Relaxed structures: I4/mmm In(101) on P63/mmc V2GaC(0001)

3 cells of In(101) on 4 of V2GaC(0001), with [13-1] along [11-20]; the film is strained by +1.7% and +1.1% in the plane and −2.2% along its normal. The learned potential PET-MAD placed the film on the substrate, for up to three pairs of terminations. DFT then relaxed up to 6 Å on each side of the interface, with the rest of the substrate held and the rest of the film rigid, and the same atoms of each slab alone.

The interface (C8Ga8In15V16), relaxed in r2SCAN+rVV10:
47
Lattice="5.8241 0 0 -2.912 5.0438 0 0 0 38.4" pbc="T T F"
Ga 0.001 1.687 7.516
Ga 2.913 1.687 7.516
Ga -1.455 4.208 7.516
Ga 1.457 4.208 7.516
V 1.456 0.843 9.601
V 4.368 0.843 9.601
V 0 3.365 9.601
V 2.912 3.365 9.601
C -0.002 0.003 10.702
C 2.91 0.003 10.702
C -1.458 2.525 10.702
C 1.454 2.525 10.702
V -0.001 1.684 11.804
V 2.911 1.684 11.804
V -1.457 4.206 11.804
V 1.455 4.206 11.804
Ga 1.454 0.849 13.883
Ga 4.364 0.841 13.882
Ga -0.01 3.366 13.882
Ga 2.908 3.367 13.883
V -0.008 1.685 15.968
V 2.912 1.683 15.976
V -1.464 4.212 15.974
V 1.446 4.203 15.976
C 2.908 0.002 17.122
C 1.471 2.505 17.076
C -1.455 2.551 17.08
C 2.882 5.037 17.08
V 1.411 0.817 18.138
V 4.363 0.891 18.14
V 0.04 3.342 18.139
V 2.905 3.363 18.179
In 2.228 1.733 20.527
In -1.181 3.603 20.521
In 1.812 4.754 20.523
In 0.946 0.07 23.128
In 3.919 1.648 23.137
In 0.883 3.345 23.13
In 2.962 0.145 25.789
In 0.05 1.827 25.789
In 2.962 3.508 25.789
In 4.915 0.121 28.356
In 2.003 1.803 28.356
In -0.909 3.484 28.356
In 1.044 0.12 31.013
In 3.956 1.801 31.013
In 1.044 3.482 31.013

The strained slab of I4/mmm In(101) alone (In15), relaxed in r2SCAN+rVV10:
15
Lattice="5.8241 0 0 -2.912 5.0438 0 0 0 24" pbc="T T F"
In 4.837 0.034 6.731
In 1.931 1.719 6.729
In -0.988 3.404 6.729
In 0.932 0.009 9.433
In 3.845 1.689 9.433
In 0.932 3.369 9.431
In 2.875 0.037 11.996
In -0.037 1.718 11.996
In 2.875 3.399 11.996
In 4.829 0.013 14.562
In 1.917 1.694 14.562
In -0.995 3.375 14.562
In 0.957 0.011 17.22
In 3.869 1.692 17.22
In 0.957 3.374 17.22
